Relaxed structures: Fm-3m BaS(100) on R-3m BaGeF6(10-10)

5 cells of BaS(100) on 2 of BaGeF6(10-10), with [031] along [1-213]; the film is strained by +1.8% and −1.2% in the plane and +0.1% along its normal. The learned potential PET-MAD placed the film on the substrate, for up to three pairs of terminations. DFT then relaxed up to 6 Å on each side of the interface, with the rest of the substrate held and the rest of the film rigid, and the same atoms of each slab alone.

The interface (48 Ba, 108 F, 18 Ge and 30 S atoms), relaxed in r2SCAN+rVV10:
204
Lattice="7.0581 7.2708 0 -7.0581 7.2708 0 0 0 51.2" pbc="T T F"
F -2.4 7.27 6.63
F 4.658 7.27 6.63
F -0.122 1.235 7.306
F -0.108 6.05 7.301
F -0.122 8.505 7.306
F -0.108 13.32 7.301
Ge -1.219 7.272 7.972
Ge 5.839 7.272 7.972
Ba -4.795 7.275 8.168
Ba 2.263 7.275 8.168
F -2.29 5.995 8.74
F 4.768 5.995 8.74
F -2.299 8.539 8.746
F 4.759 8.539 8.746
F 0.053 3.642 8.774
F 0.053 10.912 8.774
F 2.269 2.406 9.331
F 2.269 4.872 9.335
F 2.269 9.676 9.331
F 2.269 12.143 9.335
F -0.186 7.273 9.493
F 6.872 7.273 9.493
Ge 1.195 3.638 10.119
Ge 1.195 10.909 10.119
Ba -2.286 3.637 10.164
Ba -2.286 10.908 10.164
F 0.179 2.378 10.92
F 0.178 4.895 10.924
F -4.623 7.273 10.858
F 2.435 7.273 10.858
F 0.179 9.649 10.92
F 0.178 12.166 10.924
F 2.341 3.635 11.513
F 2.341 10.906 11.513
F -2.462 6.026 11.563
F 4.596 6.026 11.563
F -2.465 8.516 11.565
F 4.593 8.516 11.565
Ge -3.533 7.27 12.303
Ba -0.016 7.274 12.252
Ge 3.525 7.27 12.303
Ba 7.042 7.274 12.252
F -2.255 3.635 12.945
F -2.255 10.906 12.945
F -4.608 6.017 13.018
F 2.45 6.017 13.018
F -4.608 8.525 13.018
F 2.45 8.525 13.018
F -0.097 2.381 13.669
F -0.098 4.889 13.669
F -2.45 7.271 13.742
F 4.608 7.271 13.742
F -0.098 9.652 13.669
F -0.097 12.16 13.669
Ge -1.176 3.635 14.393
Ba 2.353 3.635 14.393
Ge -1.176 10.906 14.393
Ba 2.353 10.906 14.393
F -6.961 7.271 15.044
F 0.098 7.271 15.044
F -2.255 2.381 15.117
F -2.255 4.889 15.117
F -2.255 9.652 15.117
F -2.255 12.16 15.117
F -0.097 3.635 15.841
F -4.803 6.017 15.768
F 2.255 6.017 15.768
F -4.803 8.525 15.768
F 2.255 8.525 15.768
F -0.097 10.906 15.841
Ge -5.882 7.271 16.492
Ba -2.353 7.271 16.492
Ge 1.176 7.271 16.492
Ba 4.705 7.271 16.492
F 2.45 3.635 17.143
F 2.45 10.906 17.143
F 0.097 1.254 17.216
F 0.098 6.017 17.216
F 0.097 8.525 17.216
F 0.097 13.288 17.216
F -2.45 4.889 17.867
F 4.608 4.889 17.867
F -4.803 7.271 17.939
F 2.255 7.271 17.939
F -2.45 9.652 17.867
F 4.608 9.652 17.867
Ge -3.529 3.635 18.591
Ba 0 3.635 18.591
Ge 3.529 3.635 18.591
Ba 0 10.906 18.591
F -2.255 7.271 19.242
F 4.803 7.271 19.242
F -4.608 4.889 19.314
F 2.45 4.889 19.314
F -4.608 9.652 19.314
F 2.45 9.652 19.314
F -0.097 1.254 19.965
F -2.45 3.635 20.038
F -0.098 6.017 19.965
F -0.097 8.525 19.965
F -2.45 10.906 20.038
F -0.098 13.288 19.965
Ba -4.716 7.274 20.733
Ge -1.175 7.273 20.679
Ba 2.361 7.26 20.686
Ge 5.885 7.274 20.694
F -2.244 6.022 21.402
F 4.807 6.025 21.43
F -2.242 8.523 21.416
F 4.789 8.533 21.368
F 0.018 3.577 21.49
F 0.018 10.894 21.468
F 2.171 4.833 22.019
F 2.169 12.159 22.014
F 2.191 2.338 22.098
F -0.086 7.278 22.131
F 6.947 7.285 22.147
F 2.161 9.632 22.113
Ba -2.409 3.625 22.759
Ba -2.411 10.916 22.794
Ge 1.17 3.603 22.889
Ge 1.158 10.933 22.87
F 2.552 7.083 23.366
F -4.578 7.291 23.513
F 0.113 4.874 23.644
F 0.082 12.181 23.632
F 0.127 2.38 23.715
F 0.083 9.71 23.686
F 4.621 8.526 24.033
F -2.461 5.942 24.136
F 2.348 3.657 24.213
F -2.397 8.487 24.209
F 2.312 11.006 24.201
F 4.685 6.008 24.363
Ba 0.09 7.288 24.777
Ge 3.531 7.34 24.872
Ge -3.472 7.212 24.951
Ba 0.044 14.49 25.028
F 2.357 8.603 25.304
F -4.595 6.039 25.687
F 2.513 6.117 25.699
F -4.469 8.473 25.763
F -2.245 7.103 26.279
F 4.577 7.627 26.292
S -0.444 13.741 28.241
Ba 3.532 5.044 28.339
S 0.729 3.531 28.473
Ba -4.709 7.927 28.525
Ba 4.954 9.34 28.531
Ba 0.836 10.812 28.533
S 2.039 7.879 28.593
S -1.98 9.489 28.575
S -3.429 4.908 28.699
Ba -0.736 6.425 28.698
S 3.603 5.028 31.593
Ba -0.621 13.718 31.611
Ba 0.787 3.535 31.652
Ba -3.471 4.977 31.749
S -0.656 6.451 31.741
S -4.864 7.913 31.674
Ba 2.177 7.899 31.698
S 5.025 9.316 31.666
Ba -2.051 9.409 31.69
S 0.768 10.831 31.686
S 0.769 3.542 34.884
S -3.466 4.996 34.884
Ba 3.592 4.996 34.884
Ba -0.643 6.451 34.884
Ba -4.878 7.905 34.884
S 2.18 7.905 34.884
S -2.054 9.359 34.884
Ba 5.004 9.359 34.884
Ba 0.769 10.813 34.884
S -0.643 13.721 34.884
Ba 0.769 3.542 38.083
Ba -3.466 4.996 38.083
S 3.592 4.996 38.083
S -0.643 6.451 38.083
S -4.878 7.905 38.083
Ba 2.18 7.905 38.083
Ba -2.054 9.359 38.083
S 5.004 9.359 38.083
S 0.769 10.813 38.083
Ba -0.643 13.721 38.083
S 0.772 3.547 41.294
S -3.463 5.001 41.294
Ba 3.596 4.999 41.286
Ba -0.639 6.454 41.286
Ba -4.873 7.908 41.286
S 2.184 7.91 41.294
S -2.051 9.364 41.294
Ba 5.008 9.362 41.286
Ba 0.773 10.816 41.286
S -0.64 13.726 41.294
Ba 0.775 3.54 44.419
Ba -3.46 4.994 44.419
S 3.598 4.996 44.416
S -0.637 6.45 44.416
S -4.871 7.905 44.416
Ba 2.186 7.903 44.419
Ba -2.049 9.357 44.419
S 5.01 9.359 44.416
S 0.775 10.813 44.416
Ba -0.637 13.72 44.419

The strained slab of Fm-3m BaS(100) alone (30 Ba and 30 S atoms), relaxed in r2SCAN+rVV10:
60
Lattice="7.0581 7.2708 0 -7.0581 7.2708 0 0 0 30.24" pbc="T T F"
S 0.726 3.532 7.188
S -3.509 4.987 7.188
Ba 3.549 4.982 7.182
Ba -0.686 6.437 7.181
Ba -4.921 7.891 7.182
S 2.137 7.894 7.187
S -2.098 9.349 7.188
Ba 4.959 9.344 7.183
Ba 0.725 10.801 7.184
S -0.686 13.712 7.188
Ba 0.719 3.533 10.317
Ba -3.516 4.988 10.317
S 3.542 4.992 10.311
S -0.694 6.445 10.31
S -4.926 7.9 10.31
Ba 2.131 7.892 10.316
Ba -2.103 9.35 10.317
S 4.955 9.353 10.311
S 0.72 10.808 10.311
Ba -0.691 13.712 10.318
S 0.719 3.532 13.525
S -3.516 4.987 13.525
Ba 3.542 4.987 13.525
Ba -0.692 6.441 13.525
Ba -4.927 7.895 13.525
S 2.131 7.895 13.525
S -2.104 9.349 13.525
Ba 4.954 9.349 13.525
Ba 0.719 10.803 13.525
S -0.692 13.712 13.525
Ba 0.719 3.532 16.723
Ba -3.516 4.987 16.723
S 3.542 4.987 16.723
S -0.692 6.441 16.723
S -4.927 7.895 16.723
Ba 2.131 7.895 16.723
Ba -2.104 9.349 16.723
S 4.954 9.349 16.723
S 0.719 10.803 16.723
Ba -0.692 13.712 16.723
S 0.722 3.537 19.935
S -3.512 4.991 19.935
Ba 3.546 4.989 19.927
Ba -0.688 6.444 19.927
Ba -4.923 7.898 19.927
S 2.134 7.9 19.935
S -2.101 9.354 19.935
Ba 4.958 9.352 19.927
Ba 0.723 10.806 19.927
S -0.689 13.716 19.935
Ba 0.725 3.53 23.059
Ba -3.51 4.985 23.059
S 3.549 4.986 23.057
S -0.686 6.441 23.057
S -4.921 7.895 23.057
Ba 2.136 7.893 23.059
Ba -2.098 9.347 23.059
S 4.96 9.349 23.057
S 0.725 10.803 23.057
Ba -0.687 13.71 23.059
